Relaxed point defects in RbSbS2 (P-1)

Each is one defect in a periodic cell, named by the atoms that it adds and removes. Nearby atoms may have rearranged, and its site needn't be the most stable one. Unless it was free, the lattice is the bulk crystal's, which may come from another functional.

One Sb vacancy (Rb16S32Sb15, net moment 1 μB), relaxed in r2SCAN+rVV10:
63
Lattice="4.4652 -2.893 11.5745 17.3648 -2.8452 11.5865 5.7613 6.7506 23.1684" pbc="T T T"
Sb 3.574 -1.072 4.736
S 9.568 -1.751 7.346
S 3.019 -1.715 7.439
Rb 3.208 1.607 7.499
S 6.571 -2.267 9.49
Sb 6.079 0.079 9.802
Rb 9.769 -1.932 10.605
Rb 4.321 2.479 12.544
S 12.1 -0.538 12.644
S 5.57 -0.513 12.652
Sb 7.722 0.307 13.351
Rb 10.619 -1.221 15.582
S 7.301 -0.06 15.943
S 13.754 -0.077 15.976
Sb 14.813 -4.056 16.376
Sb 6.595 2.259 16.35
Sb 9.955 1.56 18.375
S 10.987 -2.391 18.809
S 5.915 1.597 18.924
S 12.358 1.591 18.86
Rb 14.066 -1.284 19.219
Rb 6.023 5.024 19.17
S 17.384 -2.357 19.738
S 9.376 1.099 21.039
S 15.792 1.208 21.025
Sb 8.95 3.489 21.435
S 18.205 -2.018 21.52
S 12.649 -1.906 22.113
Rb 20.314 -4.796 22.342
Rb 12.439 1.41 22.275
Rb 15.263 -0.486 23.964
Rb 7.169 5.847 24.059
S 14.924 2.821 24.247
S 8.468 2.854 24.213
Sb 10.589 3.705 25.003
Sb 18.606 -2.617 25.093
S 18.299 -0.219 25.203
S 11.825 -0.203 25.27
Rb 21.597 -4.032 27.185
Rb 13.508 2.202 27.174
S 15.187 -0.731 27.367
S 21.622 -0.671 27.399
S 16.64 3.256 27.523
S 10.137 3.357 27.535
Sb 17.505 -0.625 27.981
Sb 12.972 4.942 29.962
Sb 20.9 -1.313 30.065
S 13.783 0.968 30.368
S 20.269 1.039 30.391
Rb 16.855 2.023 30.682
S 18.829 3.829 32.655
Sb 19.839 0.758 32.938
S 15.542 1.459 33.656
S 22 1.508 33.697
Rb 23.282 -1.503 33.807
Rb 18.047 2.893 35.73
Sb 21.518 0.784 36.502
S 14.7 3.2 36.837
S 21.118 3.163 36.888
Rb 24.414 -0.619 38.783
S 24.431 2.717 38.917
S 18.196 2.718 39.042
Sb 23.75 1.936 42.128
